Relaxed surfaces of Ag2HgSnTe4 (I-4)

Miller indices refer to the conventional cell with roughly a = 6.5 Å, c = 12.6 Å. A slab's termination, or an adsorbate's site, needn't be the most stable one. Unless it was free, the lattice is the bulk crystal's, which may come from another functional.

A (213) slab (10 Ag, 5 Hg, 5 Sn and 20 Te atoms), relaxed in r2SCAN+rVV10 with the first 15 atoms held:
40
Lattice="7.8575 0 0 2.655 14.1974 0 0 0 26.0869" pbc="T T F"
Te 5.234 12.94 11.08
Ag 5.202 3.435 11.385
Te 6.473 0.982 11.713
Ag 1.274 5.639 11.983
Te 2.581 3.232 12.295
Sn 5.202 7.843 12.58
Te 6.522 5.405 12.842
Hg 9.131 10.048 13.178
Te 2.579 7.559 13.471
Ag 5.202 12.252 13.776
Te 6.473 9.798 14.104
Ag 6.476 0.258 14.374
Te 2.581 12.048 14.686
Sn 2.548 2.462 14.972
Te 3.867 0.023 15.234
Sn 7.881 4.304 7.188
Te 8.178 13.839 7.492
Te 1.111 1.748 7.913
Ag 3.809 1.663 7.86
Te 5.337 3.825 8.613
Hg 3.828 6.026 9.031
Te 8.963 6.07 9.246
Ag 7.814 8.478 9.624
Te 5.101 8.439 9.825
Sn 7.852 13.265 10.113
Ag 3.888 10.836 10.156
Te 9.075 10.737 10.417
Hg 1.254 1.321 10.651
Te 7.695 2.518 15.562
Hg 6.177 5.309 15.672
Ag 2.397 6.738 16.15
Te 3.726 4.326 16.64
Ag 6.349 8.86 16.74
Ag 0.091 0.387 17.083
Sn 2.453 10.9 17.25
Te 7.807 6.623 17.378
Hg 6.046 12.727 17.522
Te 3.778 8.561 17.736
Te 7.737 10.718 18.329
Te 3.615 12.854 18.884

A (215) slab (12 Ag, 6 Hg, 6 Sn and 24 Te atoms), relaxed in r2SCAN+rVV10 with the first 18 atoms held:
48
Lattice="12.0493 0 0 -3.3926 11.5618 0 0 0 25.647" pbc="T T F"
Te -2.593 10.011 10.788
Ag 2.562 5.299 11.03
Te 0.01 6.322 11.237
Ag 5.124 1.577 11.508
Te 2.565 2.64 11.761
Hg 4.293 9.416 11.987
Te 1.679 10.456 12.248
Sn 6.855 5.693 12.466
Te 4.262 6.682 12.702
Ag 9.417 1.971 12.945
Te 6.865 2.994 13.152
Ag 8.587 9.81 13.423
Te 6.028 10.874 13.675
Hg -0.901 6.087 13.902
Te 8.534 7.128 14.163
Sn 1.661 2.365 14.381
Te -0.932 3.354 14.617
Ag 0.831 10.204 14.859
Te 2.117 2.13 7.513
Te 0.259 9.138 7.762
Ag 4.077 0.274 8.033
Sn 8.996 0.88 8.189
Te 2.924 4.716 8.213
Ag 2.777 9.614 8.34
Hg 5.487 4.188 8.903
Te 6.292 1.536 8.98
Te 5.229 9.791 9.295
Ag 7.567 8.478 9.648
Te 7.647 5.792 9.764
Hg 1.007 1.146 9.877
Ag 10.11 4.709 10.246
Te 10.403 2.042 10.381
Sn -0.012 9.019 10.509
Te -1.72 11.205 15.03
Ag 3.281 6.409 15.385
Te 0.693 7.548 15.706
Hg 5.978 2.91 15.9
Te 3.231 3.74 16.186
Sn 4.931 10.51 16.235
Te 5.832 0.089 16.533
Ag 7.527 6.925 16.777
Ag 9.656 3.028 16.89
Te 4.939 7.883 17.074
Hg 8.73 10.669 17.213
Sn -1.268 6.249 17.437
Te 7.469 4.32 17.735
Te 9.879 0.479 18
Te 9.19 8.282 18.55

A (233) slab (14 Ag, 7 Hg, 7 Sn and 28 Te atoms), relaxed in r2SCAN+rVV10 with the first 20 atoms held:
56
Lattice="12.0493 0 0 5.0539 13.4051 0 0 0 25.7143" pbc="T T F"
Te 3.403 5.542 10.882
Hg 14.541 8.209 11.082
Te 11.152 4.155 11.254
Sn 10.248 6.778 11.495
Te 6.803 2.733 11.69
Ag 5.955 5.347 11.908
Te 2.531 1.278 12.155
Ag 1.661 3.916 12.321
Te 15.382 13.223 12.534
Hg 9.417 2.486 12.734
Te 11.082 11.836 12.906
Sn 5.124 1.055 13.147
Te 6.733 10.414 13.342
Ag 5.885 13.029 13.56
Te 14.51 8.96 13.806
Ag 13.64 11.598 13.973
Te 10.258 7.5 14.185
Hg 9.347 10.167 14.385
Te 5.958 6.113 14.557
Sn 5.054 8.736 14.798
Te 12.948 4.562 6.931
Te 8.554 3.159 7.182
Te 4.368 1.897 8.045
Te 11.933 0.716 8.425
Ag 12.17 6.519 8.496
Ag 10.918 3.347 8.612
Sn 2.977 4.094 8.571
Te 12.848 12.556 8.563
Hg 8.057 5.169 8.749
Te 8.551 11.072 9.013
Ag 7.024 1.76 9.073
Hg 2.406 0.1 9.495
Te 4.136 9.835 9.465
Sn 15.289 12.46 9.838
Te 11.842 8.592 10.104
Ag 10.961 11.483 10.193
Te 7.628 7.129 10.515
Ag 6.627 10.029 10.608
Te 13.339 4.67 15.005
Hg 3.95 4.315 15.309
Ag 12.82 7.408 15.303
Te 9.326 3.414 15.428
Te 5.179 1.822 15.842
Ag 8.445 6.115 15.856
Ag 7.921 1.232 16.141
Te 0.531 0.573 16.166
Ag 3.158 0.082 16.43
Te 13.46 12.053 16.719
Sn 11.729 3.25 17.015
Hg 16.246 11.775 17.032
Te 9.166 11.012 17.065
Ag 7.792 8.63 17.472
Te 5.067 9.164 17.523
Te 12.054 7.839 17.927
Te 9.54 6.743 18.332
Sn 11.613 10.669 18.499

A (323) slab (14 Ag, 7 Hg, 7 Sn and 28 Te atoms), relaxed in r2SCAN+rVV10 with the first 20 atoms held:
56
Lattice="12.0493 0 0 -5.0539 13.4051 0 0 0 25.7138" pbc="T T F"
Ag 1.801 11.447 10.916
Te 0.9 8.825 11.158
Hg -2.492 12.878 11.329
Te -3.404 10.211 11.532
Sn 10.318 0.904 11.742
Te 4.392 11.669 11.908
Ag 6.025 2.334 12.155
Te 0.123 13.124 12.37
Ag 1.731 3.765 12.568
Te 0.83 1.144 12.809
Hg 9.487 5.196 12.98
Te 8.575 2.529 13.183
Sn 5.194 6.627 13.393
Te 4.322 3.987 13.559
Ag 0.901 8.058 13.806
Te 0.053 5.443 14.021
Ag -3.393 9.489 14.219
Te 7.755 6.867 14.461
Hg 4.363 10.919 14.632
Te 3.452 8.253 14.835
Te -2.26 9.567 7.482
Te 7.071 10.206 7.563
Sn 3.571 2.901 7.891
Te 2.071 11.638 8.113
Ag -0.607 11.7 8.135
Ag 6.99 12.758 8.5
Te 2.644 0.297 8.631
Hg 7.197 0.804 8.728
Te 10.262 1.394 9.012
Te 5.994 3.112 9.486
Ag -0.814 3.887 9.471
Te 1.843 4.23 9.812
Ag 6.856 5.66 9.942
Sn -1.695 8.603 10.084
Te 9.553 5.909 10.201
Ag 6.219 10.438 10.192
Hg 2.593 6.779 10.288
Te 5.219 7.656 10.761
Te -0.738 9.925 14.944
Sn 0.174 12.629 15.122
Ag 0.905 0.451 15.506
Te 6.966 11.187 15.674
Ag 8.685 1.792 15.873
Te 2.696 12.569 16.24
Hg 4.561 3.355 16.398
Te 3.435 0.675 16.588
Sn 0.09 4.44 16.638
Hg -1.326 8.358 17.05
Te 11.191 1.907 17.056
Ag 3.954 6.874 17.134
Ag 7.754 6.044 17.172
Te 7.088 3.397 17.425
Sn 7.874 9.271 17.573
Te 2.543 4.697 17.915
Te -1.636 5.988 18.244
Te 6.038 7.6 18.722

A (112) slab (6 Ag, 3 Hg, 3 Sn and 12 Te atoms), relaxed in r2SCAN+rVV10 with the first 8 atoms held:
24
Lattice="7.8575 0 0 0 9.1349 0 0 0 22.7922" pbc="T T F"
Ag 2.548 0 10.917
Ag 6.476 2.284 10.917
Sn 2.548 4.567 10.917
Hg 6.476 6.851 10.917
Te 7.783 0.042 11.848
Te 3.867 2.282 11.808
Te 7.781 4.526 11.851
Te 3.818 6.853 11.876
Sn 5.379 9.052 6.546
Hg 1.327 1.992 7.903
Ag 5.313 4.482 7.91
Ag 1.317 6.906 7.858
Te 6.483 2.07 8.132
Te 2.599 4.511 8.098
Te 6.516 6.886 8.067
Te 2.977 8.983 8.15
Hg 3.855 2.463 14.726
Ag 7.777 4.624 14.657
Ag 3.773 6.893 14.667
Sn 7.778 9.13 14.651
Te 5.13 0.015 15.547
Te 5.197 4.73 15.54
Te 1.15 2.307 15.632
Te 1.195 6.89 15.669

A (114) slab (8 Ag, 4 Hg, 4 Sn and 16 Te atoms), relaxed in r2SCAN+rVV10 with the first 16 atoms held:
32
Lattice="9.1349 0 0 4.5674 11.1501 0 0 0 23.5851" pbc="T T F"
Te 4.526 8.292 9.824
Te 9.177 8.289 9.825
Ag 4.567 11.074 9.819
Sn 9.135 11.074 9.819
Te 2.282 0.803 11.147
Te 6.853 0.871 11.099
Hg 2.284 3.628 11.129
Ag 6.851 3.628 11.129
Te 4.609 4.547 12.445
Te 9.093 4.55 12.443
Sn 4.567 7.332 12.438
Ag 9.135 7.332 12.438
Te 6.853 8.279 13.718
Ag 6.851 11.036 13.748
Hg 11.419 11.036 13.748
Te 11.417 8.211 13.766
Sn 9.503 3.532 6.69
Te 3.791 0.616 7.106
Te 1.014 0.675 7.187
Ag 4.719 3.072 7.889
Te 7.13 4.195 8.398
Te 2.423 4.477 8.411
Hg 6.812 6.828 9.128
Ag 11.407 7.027 9.105
Ag 4.377 3.288 14.961
Sn 9.248 3.285 15.001
Te 4.564 0.526 15.116
Te 9.179 0.547 15.107
Ag 2.602 6.075 15.278
Hg 6.761 6.15 15.303
Te 6.89 3.827 16.483
Te 2.216 3.912 16.673

A (105) slab (16 Ag, 8 Hg, 8 Sn and 32 Te atoms), relaxed in r2SCAN+rVV10 with the first 16 atoms held:
64
Lattice="6.4593 0 0 -3.2297 17.368 0 0 0 34.8915" pbc="T T F"
Te 1.584 2.594 15.242
Hg 0 14.893 15.522
Te -1.643 9.826 15.802
Ag 0 4.707 16.117
Te 1.645 17.011 16.41
Ag 3.23 11.89 16.711
Te 1.643 6.766 17.014
Sn 3.23 1.704 17.306
Te -1.645 13.956 17.62
Hg 0 8.887 17.9
Te 4.816 3.82 18.18
Ag 3.23 16.07 18.495
Te 1.645 11.006 18.788
Ag 3.23 5.884 19.089
Te 1.643 0.761 19.392
Sn 0 13.067 19.684
Te 5.178 3.274 8.077
Ag 3.399 1.496 8.855
Te -1.377 7.624 9.42
Te -1.892 17.322 9.362
Ag 3.917 5.126 9.695
Sn 0.133 2.28 10.197
Te 1.807 14.678 10.368
Te 1.575 4.537 11.088
Hg 3.223 8.321 11.113
Ag 0.029 12.89 11.097
Ag 0.115 16.744 11.195
Te -2.067 11.397 11.638
Ag -0.44 6.443 11.694
Te 4.916 1.421 12.312
Sn 3.212 13.754 12.531
Te 1.31 8.496 12.983
Hg 3.228 3.502 13.079
Te -1.555 15.826 13.401
Ag -0.128 10.965 13.545
Te 4.84 5.646 14.063
Ag 0.06 0.466 14.33
Te 1.635 12.785 14.665
Sn 3.195 7.721 14.917
Te 4.79 7.959 20.051
Hg 0.044 2.914 20.217
Te 1.522 15.264 20.495
Ag 3.172 10.068 20.922
Te 1.705 4.993 21.23
Ag 3.261 0.017 21.461
Te -1.602 12.13 21.819
Sn -0.043 6.98 22.082
Te 4.838 2.025 22.424
Hg 3.154 14.294 22.487
Te 1.347 9.296 22.927
Ag 3.225 4.137 23.425
Te -1.483 16.287 23.479
Ag -0.422 11.195 24.17
Sn 0.085 0.959 24.335
Te 4.997 6.117 24.332
Hg 3.477 8.447 24.404
Te 1.607 13.143 24.615
Te 1.384 3.235 25.398
Ag 0.207 15.404 25.602
Sn 3.995 12.663 25.923
Hg 3.336 1.592 26.129
Te -1.707 10.055 26.342
Te 2.062 17.242 26.628
Te -1.584 14.542 27.571

A (111) slab (10 Ag, 5 Hg, 5 Sn and 20 Te atoms), relaxed in r2SCAN+rVV10 with the first 16 atoms held:
40
Lattice="9.1349 0 0 -4.5674 13.5785 0 0 0 24.6526" pbc="T T F"
Ag 0 12.042 10.426
Sn 4.567 12.042 10.426
Te -2.282 13.555 10.922
Te 2.282 13.527 11.001
Ag -2.284 8.263 11.501
Hg 2.284 8.263 11.501
Te -0.042 9.776 12.04
Te 4.609 9.774 12.043
Ag 0 4.485 12.577
Sn 4.567 4.485 12.577
Te 6.853 5.998 13.073
Te 2.282 5.97 13.151
Hg 2.284 0.706 13.652
Ag 6.851 0.706 13.652
Te -0.042 2.218 14.19
Te 4.609 2.217 14.193
Sn 0.001 6.136 7.64
Te 0.025 12.002 7.619
Te 4.54 11.486 7.753
Hg -1.957 10.241 7.988
Ag 2.044 10.308 8.098
Te 2.196 7.666 8.731
Te -2.185 7.622 8.797
Ag 4.555 6.356 8.969
Te 0.137 4.163 9.798
Ag 2.206 2.467 9.95
Te 4.617 3.761 9.857
Hg 7.18 2.47 10.001
Sn 0.003 10.636 14.701
Ag 4.464 10.679 14.689
Te -2.31 12.057 15.379
Te 2.202 12.14 15.423
Hg 6.519 7.314 15.618
Ag 2.198 6.852 15.799
Ag 4.557 3.914 16.339
Te -0.074 8.383 16.304
Sn 0.037 3.903 16.363
Te 4.252 8.559 16.433
Te 6.89 4.844 17.441
Te 2.281 4.702 17.615

A (125) slab (12 Ag, 6 Hg, 6 Sn and 24 Te atoms), relaxed in r2SCAN+rVV10 with the first 18 atoms held:
48
Lattice="12.0493 0 0 3.3926 11.5618 0 0 0 25.6187" pbc="T T F"
Sn 10.248 5.869 10.759
Te 3.311 10.617 11.03
Ag 12.81 9.591 11.238
Te 2.52 2.74 11.482
Ag 11.979 1.752 11.717
Te 5.107 6.512 11.935
Hg 2.492 5.474 12.196
Te 7.615 10.261 12.42
Sn 5.054 9.197 12.674
Te 6.774 2.384 12.945
Ag 4.223 1.358 13.153
Te 9.376 6.069 13.397
Ag 6.785 5.08 13.632
Te 11.962 9.84 13.85
Hg 9.347 8.803 14.11
Te 11.078 2.028 14.335
Sn 8.517 0.964 14.589
Te 13.629 5.712 14.859
Te 2.162 3.666 6.868
Te 4.263 7.432 7.497
Te 7.077 11.301 8.115
Ag 2.134 5.922 8.379
Ag 12.178 3.628 8.541
Te 6.106 3.536 8.744
Hg 4.841 9.749 8.748
Sn 3.577 2.423 8.891
Te 8.622 7.173 8.984
Ag 5.998 6.313 9.272
Te 11.236 10.657 9.278
Ag 8.688 9.805 9.846
Te 10.134 3.16 10.142
Hg 7.334 1.535 10.267
Te 12.833 6.944 10.487
Ag 11.064 4.71 15.157
Te 4.04 9.295 15.323
Hg 1.041 0.46 15.442
Ag 13.348 8.329 15.75
Te 3.41 1.763 15.815
Te 5.62 5.279 16.169
Ag 6.204 7.899 16.246
Ag 5.526 0.357 16.757
Te 8.488 9.171 16.867
Sn 2.949 4.402 17.026
Hg 7.748 3.904 17.107
Te 8.055 1.138 17.333
Sn 10.635 7.591 17.6
Te 10.291 4.905 17.848
Te 12.84 8.758 18.428

A (121) slab (8 Ag, 4 Hg, 4 Sn and 16 Te atoms), relaxed in r2SCAN+rVV10 with the first 12 atoms held:
32
Lattice="7.8575 0 0 0.1075 12.0488 0 0 0 25.3027" pbc="T T F"
Hg 1.381 9.475 10.722
Te 6.581 8.588 11.087
Sn 7.857 1.731 11.427
Te 5.234 0.851 11.742
Ag 6.584 6.036 12.131
Te 3.974 5.211 12.467
Ag 5.31 10.341 12.835
Te 2.688 9.495 13.227
Hg 3.929 2.597 13.54
Te 1.271 1.71 13.905
Sn 2.655 6.902 14.244
Te 7.889 6.022 14.56
Te 4.829 11.109 7.411
Te 3.658 3.478 7.719
Ag 7.045 11.924 8.553
Sn 5.115 8.674 8.657
Te 2.518 7.72 8.84
Hg 5.898 3.975 8.943
Ag 4.219 1.23 9.206
Te 1.465 0.123 9.685
Ag 2.986 5.159 9.846
Te 0.203 4.36 10.45
Ag 1.469 11.202 15.015
Te 6.611 10.559 15.279
Hg 6.132 7.908 15.746
Te 5.55 2.716 15.857
Ag 0.459 3.584 15.858
Ag 3.338 4.091 16.785
Te 3.751 6.837 16.766
Sn 5.434 0.298 17.362
Te 2.644 11.938 17.412
Te 1.623 2.428 18.072

A (231) slab (12 Ag, 6 Hg, 6 Sn and 24 Te atoms), relaxed in r2SCAN+rVV10 with the first 18 atoms held:
48
Lattice="7.8575 0 0 -2.4401 19.1357 0 0 0 24.832" pbc="T T F"
Te 4.033 15.141 10.535
Ag 2.655 4.699 10.748
Te 0.033 3.804 11.011
Ag 4.036 12.463 11.192
Te 1.427 11.597 11.403
Sn 0 1.09 11.635
Te 5.234 0.173 11.818
Hg 1.381 8.853 12.079
Te 6.581 7.922 12.309
Ag 2.762 16.617 12.523
Te 0.141 15.722 12.785
Ag 6.584 5.244 12.966
Te 3.974 4.379 13.177
Sn 0.107 13.008 13.41
Te 5.341 12.09 13.592
Hg 3.929 1.635 13.853
Te 1.271 0.704 14.084
Ag 5.31 9.399 14.297
Te 2.279 18.204 7.216
Te 6.312 6.837 7.782
Te -0.074 14.579 8.209
Te 3.5 3.328 8.395
Sn 2.321 15.834 8.501
Ag 4.482 18.862 8.503
Ag 0.903 7.271 8.551
Te 5.026 11.07 8.949
Hg 5.846 4.308 9.206
Ag 4.314 0.941 9.341
Ag -0.516 12.243 9.619
Te -0.983 18.959 9.632
Sn 5.435 8.503 9.824
Te 2.884 7.397 10.235
Hg -1.165 16.219 10.293
Te 2.698 8.41 14.578
Te 4.332 16.452 14.872
Hg 3.565 13.794 14.977
Ag -0.703 17.241 15.005
Sn 2.503 5.659 15.162
Ag 7.358 2.403 15.349
Te -0.162 5.092 15.544
Ag 0.697 9.757 15.747
Te 1.277 12.559 15.857
Sn 2.33 17.859 16.226
Te 5.033 1.454 16.473
Hg 5.517 7.122 17.013
Te 6.202 9.661 16.971
Te 3.984 4.951 17.396
Te 0.374 16.562 17.411

A (123) slab (10 Ag, 5 Hg, 5 Sn and 20 Te atoms), relaxed in r2SCAN+rVV10 with the first 14 atoms held:
40
Lattice="7.8575 0 0 -2.655 14.1974 0 0 0 26.0491" pbc="T T F"
Ag -1.381 8.558 11.077
Te 1.277 3.897 11.348
Sn 2.548 6.354 11.675
Te 5.169 1.662 11.983
Hg 6.476 4.15 12.273
Te -1.427 13.707 12.608
Ag 2.548 1.946 12.871
Te 2.516 11.531 13.154
Ag 3.821 13.939 13.469
Te -1.378 9.278 13.739
Sn -0.107 11.735 14.067
Te 2.514 7.043 14.374
Hg 3.821 9.531 14.664
Te 6.431 4.891 14.999
Te -0.367 4.671 6.896
Te 3.696 2.516 7.681
Te -0.059 0.628 8.418
Hg 0.494 6.584 8.447
Ag 5.296 4.517 8.521
Ag 1.148 3.138 8.642
Te 1.258 12.583 8.924
Sn 5.158 0.827 9.302
Te 5.229 10.293 9.345
Hg -1.455 12.706 9.887
Te 1.297 8.422 10.229
Ag 2.883 10.993 10.461
Te 5.157 6.147 10.696
Ag -0.102 7.408 15.375
Te 2.4 2.913 15.51
Te 6.619 0.561 16.143
Ag 3.934 5.276 16.117
Hg 3.884 0.752 16.269
Te 0.017 12.291 16.792
Ag 5.126 12.382 16.799
Sn -0.136 3.178 16.962
Ag 0.971 9.681 17.233
Te 3.723 10.13 17.448
Sn 5.123 7.662 17.756
Te 0.294 7.222 18.148
Te 2.967 6.089 18.596

A (321) slab (12 Ag, 6 Hg, 6 Sn and 24 Te atoms), relaxed in r2SCAN+rVV10 with the first 18 atoms held:
48
Lattice="7.8575 0 0 2.4401 19.1357 0 0 0 24.8157" pbc="T T F"
Ag 2.548 7.218 10.519
Te 8.978 17.725 10.748
Ag 6.369 18.591 10.963
Te 2.516 9.93 11.143
Sn 7.75 10.827 11.406
Te 3.932 2.132 11.622
Hg 1.274 3.064 11.85
Te 7.717 13.522 12.111
Ag 5.095 14.436 12.293
Te 1.228 5.808 12.523
Ag 6.476 6.673 12.737
Te 5.064 17.148 12.917
Sn 2.44 18.046 13.18
Te 6.479 9.35 13.396
Hg 3.821 10.282 13.624
Te 7.824 1.604 13.886
Ag 5.202 2.519 14.067
Te 3.776 13.026 14.297
Te 3.758 2.769 7.407
Te 7.523 14.637 7.615
Te 1.741 7.178 7.841
Ag 1.861 4.548 8.226
Te 5.461 18.907 8.284
Sn 5.505 16.112 8.661
Hg 7.207 7.515 8.932
Te 6.643 10.422 8.948
Te 7.86 2.792 9.328
Ag 0.599 0.061 9.456
Sn 5.195 3.547 9.602
Ag 4.346 11.5 9.847
Te 3.805 14.17 9.859
Hg 8.976 14.957 9.925
Te 5.17 6.274 10.301
Te 4.849 5.25 14.379
Ag 8.897 13.952 14.627
Sn 2.353 6.375 14.999
Te 8.748 16.728 15.054
Hg 5.99 18.45 15.135
Ag 8.21 10.212 15.284
Ag 1.964 2.287 15.606
Te 2.692 8.939 15.902
Sn 5.826 13.751 15.986
Hg 6.835 5.133 16.1
Ag 3.159 16.317 16.298
Te 4.328 1.41 16.537
Te 8.006 12.422 16.818
Te 1.401 4.695 17.051
Te 5.536 16.038 17.361

A (211) slab (16 Ag, 8 Hg, 8 Sn and 32 Te atoms), relaxed in r2SCAN+rVV10 with the first 22 atoms held:
64
Lattice="12.0493 0 0 0.1402 15.7143 0 0 0 25.6708" pbc="T T F"
Te 5.247 6.583 11.087
Te 5.317 14.44 11.087
Ag 6.025 1.328 11.427
Ag 6.095 9.185 11.427
Te 0.83 0.026 11.816
Te 0.9 7.883 11.816
Ag 1.731 2.64 12.131
Ag 1.801 10.497 12.131
Te 8.575 1.302 12.473
Te 8.646 9.159 12.473
Hg 9.487 3.952 12.835
Hg 9.557 11.809 12.835
Te 4.322 2.648 13.147
Te 4.392 10.505 13.147
Sn 5.194 5.264 13.54
Sn 5.264 13.121 13.54
Te 0.053 3.974 13.905
Te 0.123 11.831 13.905
Ag 0.901 6.576 14.244
Ag 0.971 14.433 14.244
Te 7.755 5.274 14.634
Te 7.825 13.131 14.634
Sn 3.267 10.681 7.178
Te 2.408 8.007 7.269
Te 2.449 0.201 7.573
Te 10.653 8.921 8.193
Te 9.985 1.356 8.306
Hg 8.082 9.614 8.38
Sn 3.694 2.237 8.794
Te 6.435 2.275 8.784
Te 5.668 10.483 8.988
Ag 11.489 3.311 9.348
Ag 11.462 11.293 9.291
Te 2.056 11.675 9.63
Te 1.963 4.145 9.762
Hg 2.745 7.101 9.784
Ag 7.008 12.669 9.892
Hg 2.656 14.377 9.905
Ag 6.825 4.653 9.983
Te 9.57 5.167 10.23
Te 9.661 13.083 10.288
Sn 10.324 0.071 10.665
Sn 10.389 7.781 10.771
Ag 8.574 0.174 15.004
Te 3.591 6.926 15.079
Ag 8.223 8.074 15.068
Te 3.594 14.611 15.171
Te 11.063 8.172 15.563
Hg 4.654 1.753 15.835
Hg 4.758 9.823 15.829
Te 11.213 15.344 16.144
Sn 12.004 2.233 16.159
Ag 8.145 3.138 16.301
Ag 2.593 4.807 16.272
Sn 12.125 10.672 16.452
Ag 8.377 11.302 16.627
Ag 3.099 12.461 16.594
Te 6.895 0.899 17.071
Hg 10.96 5.979 17.054
Te 6.947 9.117 17.219
Te 2.397 2.472 17.477
Te 2.488 10.146 17.683
Te 10.526 12.323 17.89
Te 10.335 3.591 18.01

A (211) slab (24 Ag, 12 Hg, 12 Sn and 48 Te atoms), relaxed in r2SCAN+rVV10 with the first 22 atoms held:
96
Lattice="12.0493 0 0 0.1402 15.7143 0 0 0 31.3062" pbc="T T F"
Te 0.053 3.974 13.905
Te 0.123 11.831 13.905
Ag 0.901 6.576 14.244
Ag 0.971 14.433 14.244
Te 7.755 5.274 14.634
Te 7.825 13.131 14.634
Ag 8.587 0.031 14.949
Ag 8.657 7.888 14.949
Te 3.452 6.55 15.291
Te 3.522 14.407 15.291
Hg 4.293 1.343 15.653
Hg 4.363 9.2 15.653
Te 11.177 0.039 15.965
Te 11.247 7.896 15.965
Sn 12.049 2.655 16.358
Sn 12.119 10.512 16.358
Te 6.909 1.365 16.723
Te 6.979 9.222 16.723
Ag 7.756 3.967 17.062
Ag 7.826 11.824 17.062
Te 2.561 2.666 17.452
Te 2.631 10.523 17.452
Sn 3.225 10.733 7.291
Te 2.327 8.063 7.369
Te 3.002 0.117 7.557
Te 10.641 8.937 8.228
Te 10.16 1.398 8.326
Hg 8.071 9.629 8.486
Te 6.756 2.431 8.624
Sn 4.025 2.246 8.861
Te 5.679 10.619 9.038
Ag 11.312 11.374 9.296
Ag 11.727 3.237 9.483
Te 2.195 4.143 9.693
Te 1.911 11.722 9.687
Hg 3.034 7.082 9.773
Hg 2.259 14.457 9.765
Ag 7.077 4.72 10.004
Ag 6.773 12.929 9.996
Te 9.483 13.166 10.249
Te 9.817 5.185 10.264
Sn 10.197 0.118 10.707
Sn 10.605 7.808 10.823
Ag 5.984 1.54 11.123
Te 5.47 6.632 11.102
Te 5.014 14.635 11.151
Ag 6.246 9.314 11.446
Te 0.712 0.06 11.829
Te 1.128 7.858 11.845
Ag 1.652 2.682 12.005
Ag 1.853 10.504 12.189
Te 8.417 1.302 12.511
Te 8.791 9.161 12.472
Hg 9.462 3.918 12.798
Hg 9.565 11.892 12.776
Te 4.311 2.643 13.096
Te 4.46 10.555 13.168
Sn 5.185 5.258 13.534
Sn 5.274 13.217 13.507
Ag 3.553 5.239 17.728
Ag 3.601 13.134 17.759
Te 10.304 4.032 18.06
Te 10.38 11.787 18.155
Hg 11.217 14.489 18.511
Hg 11.184 6.727 18.573
Te 6.079 5.28 18.852
Te 6.153 13.131 18.873
Sn 6.843 0.054 19.165
Sn 6.889 7.927 19.156
Te 1.842 6.596 19.415
Te 1.827 14.369 19.515
Ag 2.74 1.173 19.883
Ag 2.521 9.236 19.943
Te 9.405 0.174 20.301
Te 9.421 8.034 20.319
Ag 9.987 3.006 20.645
Te 5.215 9.5 20.707
Ag 10.401 10.733 20.726
Te 5.304 1.708 20.76
Te 0.781 2.901 21.085
Hg 6.359 4.629 21.59
Hg 6.407 12.279 21.614
Sn 1.738 12.705 21.827
Te 0.806 10.096 21.91
Ag 4.395 15.298 21.922
Sn 1.728 5.447 21.964
Ag 9.935 13.754 21.957
Ag 9.992 6.013 22.108
Ag 4.639 7.405 22.18
Hg 0.614 0.765 22.65
Te 8.619 3.841 22.828
Te 8.719 11.507 22.761
Te 4.154 13.003 23.194
Te 4.116 5.092 23.325
Te 0.087 7.037 23.41
Te 12.144 14.127 23.662

A (215) slab (12 Ag, 6 Hg, 6 Sn and 24 Te atoms), relaxed in r2SCAN+rVV10 with the first 18 atoms held:
48
Lattice="12.0493 0 0 -3.3926 11.5618 0 0 0 25.6712" pbc="T T F"
Te 8.534 7.128 10.812
Sn 1.661 2.365 11.03
Te -0.932 3.354 11.266
Ag 0.831 10.204 11.508
Te -1.721 11.227 11.716
Ag 3.393 6.482 11.987
Te 0.834 7.545 12.239
Hg 5.955 2.759 12.466
Te 3.34 3.799 12.727
Sn 5.124 10.598 12.945
Te 5.924 0.026 13.181
Ag 7.686 6.876 13.423
Te 5.134 7.899 13.631
Ag 10.248 3.153 13.902
Te 7.689 4.217 14.154
Hg -2.632 10.992 14.381
Te 10.196 0.471 14.642
Sn -0.07 7.27 14.859
Te -2.592 10.322 7.245
Te -0.164 6.401 7.839
Sn -0.431 9.092 8.111
Te 2.106 2.534 8.32
Ag 2.19 5.256 8.525
Sn 7.203 5.802 8.62
Te 1.727 10.67 8.83
Ag 4.647 1.92 8.893
Te 4.448 6.46 9.394
Hg 3.973 9.121 9.368
Te 6.877 3.134 9.784
Ag 8.855 9.699 9.857
Ag 9.186 1.807 10.16
Te 6.139 10.705 10.311
Hg -0.946 6.084 10.608
Te 9.366 8.209 15.126
Ag 2.862 2.938 15.293
Te 0.21 4.478 15.405
Ag 1.483 11.317 15.795
Te 2.309 0.562 16.374
Hg 4.229 7.714 16.385
Te 1.512 8.633 16.631
Sn 6.491 3.733 16.658
Ag 5.181 11.371 16.739
Te 4.014 4.878 16.922
Hg 10.213 4.676 17.071
Ag 7.846 7.481 17.268
Te 6.424 1.164 17.63
Te 5.868 9.116 18.072
Te 8.092 5.071 18.582

A (121) slab (8 Ag, 4 Hg, 4 Sn and 16 Te atoms), relaxed in r2SCAN+rVV10 with the first 12 atoms held:
32
Lattice="7.8575 0 0 0.1075 12.0488 0 0 0 25.2819" pbc="T T F"
Ag 5.31 10.341 10.722
Te 2.688 9.495 11.114
Hg 3.929 2.597 11.427
Te 1.271 1.71 11.792
Sn 2.655 6.902 12.131
Te 7.889 6.022 12.447
Ag 1.381 11.207 12.835
Te 6.629 10.381 13.172
Ag 7.857 3.463 13.54
Te 5.236 2.616 13.932
Hg 6.584 7.768 14.244
Te 3.926 6.881 14.609
Te 1.104 11.938 7.495
Te 7.534 4.242 7.938
Ag 3.443 0.452 8.189
Te 6.125 8.574 8.684
Sn 0.106 1.854 9.227
Ag 1.858 5.024 9.17
Hg 0.611 9.645 9.291
Te 5.411 0.871 9.847
Ag 6.996 6.238 9.806
Te 4.158 5.288 10.444
Sn 5.268 12.036 14.935
Te 2.607 11.364 15.371
Ag 2.137 8.675 15.671
Te 1.61 3.76 15.884
Ag 4.506 4.452 15.9
Hg 0.564 1.333 16.462
Te 7.643 8.035 16.902
Sn 7.444 5.301 17.033
Te 6.605 11.739 17.338
Te 5.535 4.123 18.404
